Relaxed structures from a DFT study of Al(CH2CHCH2) adsorbed on Al/Ni-terminated NiAl(110)

They can include metastable forms and reference structures, such as a clean host or a free molecule. Learned potentials proposed many of the starting structures, and made any amorphous part.

A slab (Al33C3H5Ni32), relaxed in rev-vdW-DF2 with the first 32 atoms held:
73
Lattice="9.9787 0 0 -3.3262 9.408 0 0 0 22.5" pbc="T T F"
Ni 0 0 6
Al 2.495 0 6
Ni 4.989 0 6
Al 7.484 0 6
Al -0.832 2.352 6
Ni 1.663 2.352 6
Al 4.158 2.352 6
Ni 6.652 2.352 6
Ni -1.663 4.704 6
Al 0.832 4.704 6
Ni 3.326 4.704 6
Al 5.821 4.704 6
Al -2.495 7.056 6
Ni 0 7.056 6
Al 2.495 7.056 6
Ni 4.989 7.056 6
Al 0.832 1.176 8.037
Ni 3.326 1.176 8.037
Al 5.821 1.176 8.037
Ni 8.316 1.176 8.037
Ni 0 3.528 8.037
Al 2.495 3.528 8.037
Ni 4.989 3.528 8.037
Al 7.484 3.528 8.037
Al -0.832 5.88 8.037
Ni 1.663 5.88 8.037
Al 4.158 5.88 8.037
Ni 6.653 5.88 8.037
Ni -1.663 8.232 8.037
Al 0.832 8.232 8.037
Ni 3.326 8.232 8.037
Al 5.821 8.232 8.037
Ni 4.987 0.01 10.036
Al 7.484 0.003 10.045
Ni 1.672 2.355 10.038
Ni 6.639 2.365 10.047
Al 0.829 4.704 10.044
Ni 3.336 4.703 10.043
Ni 8.299 4.713 10.049
Ni 4.993 7.048 10.041
Ni -0.01 7.055 10.035
Ni 6.653 9.4 10.037
Al 2.494 0.001 10.069
Al -0.823 2.346 10.055
Al 4.155 2.352 10.069
Al 5.819 4.707 10.056
Al 2.485 7.063 10.056
Al 7.482 7.058 10.071
Ni 8.325 1.135 11.975
Ni 3.326 1.175 11.997
Ni 0.042 3.534 11.976
Ni 5.006 3.548 12.044
Ni 1.627 5.875 11.967
Ni 6.635 5.858 12.05
Ni -1.661 8.234 11.996
Ni 3.319 8.268 11.968
Al 7.566 3.469 12.108
Al 4.089 5.929 12.137
Al 0.839 1.172 12.164
Al 5.822 1.191 12.179
Al 2.514 3.535 12.175
Al -0.845 5.875 12.179
Al 0.825 8.237 12.163
Al 5.822 8.212 12.171
Al 5.873 4.663 13.93
H 2.653 6.83 15.277
C 3.707 6.599 15.434
H 4.409 7.436 15.377
C 4.116 5.347 15.73
H 3.358 4.556 15.766
C 5.523 4.909 15.874
H 6.194 5.698 16.244
H 5.649 3.99 16.46

A slab (Al33C3H5Ni32), relaxed in rev-vdW-DF2 with the first 32 atoms held:
73
Lattice="9.9787 0 0 -3.3262 9.408 0 0 0 22.5" pbc="T T F"
Ni 0 0 6
Al 2.495 0 6
Ni 4.989 0 6
Al 7.484 0 6
Al -0.832 2.352 6
Ni 1.663 2.352 6
Al 4.158 2.352 6
Ni 6.652 2.352 6
Ni -1.663 4.704 6
Al 0.832 4.704 6
Ni 3.326 4.704 6
Al 5.821 4.704 6
Al -2.495 7.056 6
Ni 0 7.056 6
Al 2.495 7.056 6
Ni 4.989 7.056 6
Al 0.832 1.176 8.037
Ni 3.326 1.176 8.037
Al 5.821 1.176 8.037
Ni 8.316 1.176 8.037
Ni 0 3.528 8.037
Al 2.495 3.528 8.037
Ni 4.989 3.528 8.037
Al 7.484 3.528 8.037
Al -0.832 5.88 8.037
Ni 1.663 5.88 8.037
Al 4.158 5.88 8.037
Ni 6.653 5.88 8.037
Ni -1.663 8.232 8.037
Al 0.832 8.232 8.037
Ni 3.326 8.232 8.037
Al 5.821 8.232 8.037
Ni 9.968 -0.001 10.036
Ni 6.652 2.343 10.037
Ni 1.66 2.362 10.035
Al 4.157 2.355 10.045
Ni -1.655 4.706 10.037
Ni 3.312 4.717 10.05
Ni 0.009 7.056 10.041
Ni 4.973 7.064 10.047
Al 7.481 7.056 10.044
Ni 1.667 9.399 10.044
Al 2.485 0.007 10.056
Al 7.483 0.003 10.069
Al 9.146 2.352 10.069
Al 0.829 4.706 10.072
Al 5.829 4.698 10.056
Al 2.491 7.057 10.056
Ni 3.319 1.212 11.967
Ni 8.317 1.177 11.997
Ni -0.001 3.526 11.996
Ni 4.998 3.487 11.976
Ni 6.694 5.885 11.975
Ni -1.7 8.227 11.967
Ni 3.314 8.21 12.042
Al 4.24 5.823 12.108
Ni 1.677 5.905 12.051
Al 0.762 8.28 12.137
Al 0.825 1.181 12.163
Al 5.821 1.155 12.174
Al 2.494 3.543 12.179
Al 7.49 3.522 12.164
Al -0.813 5.886 12.171
Al 5.807 8.226 12.179
Al 2.551 7.022 13.93
H 2.804 0 15.236
H -0.547 7.552 15.355
C 0.026 8.481 15.405
H 5.181 0.05 15.739
C 1.342 8.49 15.711
C 2.2 7.293 15.871
H 1.66 6.412 16.247
H 3.108 7.469 16.459

A slab (Al33C3H5Ni32), relaxed in rev-vdW-DF2 with the first 32 atoms held:
73
Lattice="9.9787 0 0 -3.3262 9.408 0 0 0 22.5" pbc="T T F"
Ni 0 0 6
Al 2.495 0 6
Ni 4.989 0 6
Al 7.484 0 6
Al -0.832 2.352 6
Ni 1.663 2.352 6
Al 4.158 2.352 6
Ni 6.652 2.352 6
Ni -1.663 4.704 6
Al 0.832 4.704 6
Ni 3.326 4.704 6
Al 5.821 4.704 6
Al -2.495 7.056 6
Ni 0 7.056 6
Al 2.495 7.056 6
Ni 4.989 7.056 6
Al 0.832 1.176 8.037
Ni 3.326 1.176 8.037
Al 5.821 1.176 8.037
Ni 8.316 1.176 8.037
Ni 0 3.528 8.037
Al 2.495 3.528 8.037
Ni 4.989 3.528 8.037
Al 7.484 3.528 8.037
Al -0.832 5.88 8.037
Ni 1.663 5.88 8.037
Al 4.158 5.88 8.037
Ni 6.653 5.88 8.037
Ni -1.663 8.232 8.037
Al 0.832 8.232 8.037
Ni 3.326 8.232 8.037
Al 5.821 8.232 8.037
Ni 9.968 -0.001 10.036
Ni 6.652 2.343 10.038
Ni 1.66 2.362 10.035
Al 4.157 2.355 10.045
Ni -1.655 4.706 10.037
Ni 3.312 4.717 10.049
Ni 0.009 7.056 10.041
Ni 4.973 7.064 10.047
Al 7.481 7.056 10.044
Ni 1.667 9.4 10.043
Al 2.485 0.007 10.056
Al 7.483 0.003 10.069
Al 9.146 2.352 10.069
Al 0.829 4.705 10.071
Al 5.829 4.698 10.056
Al 2.491 7.058 10.056
Ni 3.318 1.212 11.967
Ni 8.316 1.177 11.997
Ni -0.001 3.526 11.996
Ni 4.998 3.487 11.976
Ni 6.694 5.885 11.975
Ni -1.7 8.227 11.968
Ni 3.312 8.211 12.043
Al 4.24 5.823 12.108
Ni 1.678 5.904 12.05
Al 0.762 8.28 12.137
Al 0.825 1.181 12.163
Al 5.82 1.156 12.175
Al 2.494 3.542 12.179
Al 7.49 3.523 12.164
Al -0.813 5.885 12.171
Al 5.807 8.226 12.179
Al 2.55 7.023 13.93
H -0.588 9.322 15.265
H -0.559 7.465 15.374
C -0.012 8.411 15.426
C 1.305 8.454 15.722
H 5.117 0.029 15.753
C 2.196 7.281 15.872
H 1.682 6.384 16.248
H 3.101 7.479 16.458

A slab (Al33C3H5Ni32), relaxed in rev-vdW-DF2 with the first 32 atoms held:
73
Lattice="9.9787 0 0 -3.3262 9.408 0 0 0 22.5" pbc="T T F"
Ni 0 0 6
Al 2.495 0 6
Ni 4.989 0 6
Al 7.484 0 6
Al -0.832 2.352 6
Ni 1.663 2.352 6
Al 4.158 2.352 6
Ni 6.652 2.352 6
Ni -1.663 4.704 6
Al 0.832 4.704 6
Ni 3.326 4.704 6
Al 5.821 4.704 6
Al -2.495 7.056 6
Ni 0 7.056 6
Al 2.495 7.056 6
Ni 4.989 7.056 6
Al 0.832 1.176 8.037
Ni 3.326 1.176 8.037
Al 5.821 1.176 8.037
Ni 8.316 1.176 8.037
Ni 0 3.528 8.037
Al 2.495 3.528 8.037
Ni 4.989 3.528 8.037
Al 7.484 3.528 8.037
Al -0.832 5.88 8.037
Ni 1.663 5.88 8.037
Al 4.158 5.88 8.037
Ni 6.653 5.88 8.037
Ni -1.663 8.232 8.037
Al 0.832 8.232 8.037
Ni 3.326 8.232 8.037
Al 5.821 8.232 8.037
Ni 0.009 -0.001 10.041
Ni 4.973 0.008 10.046
Al 7.482 0 10.045
Ni 1.667 2.343 10.044
Ni 6.643 2.352 10.036
Ni -1.666 4.714 10.035
Al 0.831 4.707 10.044
Ni 3.326 4.695 10.037
Ni -0.014 7.069 10.05
Ni 4.998 7.058 10.038
Al 2.491 0.001 10.055
Al 4.157 2.355 10.068
Al 9.138 2.359 10.056
Al 5.82 4.705 10.069
Al 2.503 7.049 10.056
Al 7.482 7.058 10.072
Ni 3.316 1.153 12.04
Ni 8.28 1.172 11.968
Ni 4.991 3.528 11.996
Ni -0.007 3.564 11.967
Ni 1.672 5.838 11.976
Ni 6.651 5.878 11.996
Ni 3.369 8.236 11.975
Al 0.763 1.225 12.138
Al 0.915 8.175 12.107
Ni -1.649 8.258 12.053
Al 5.808 1.17 12.179
Al 2.496 3.508 12.173
Al 7.478 3.533 12.163
Al -0.832 5.895 12.179
Al 4.164 5.874 12.164
Al 5.84 8.238 12.172
Al -0.773 9.375 13.929
H -0.401 2.489 15.237
H 9.463 0.636 15.347
C 0.102 1.536 15.404
C 1.415 1.481 15.716
H 1.973 2.425 15.753
C 2.215 0.245 15.872
H -1.693 8.795 16.24
H 3.128 0.374 16.463
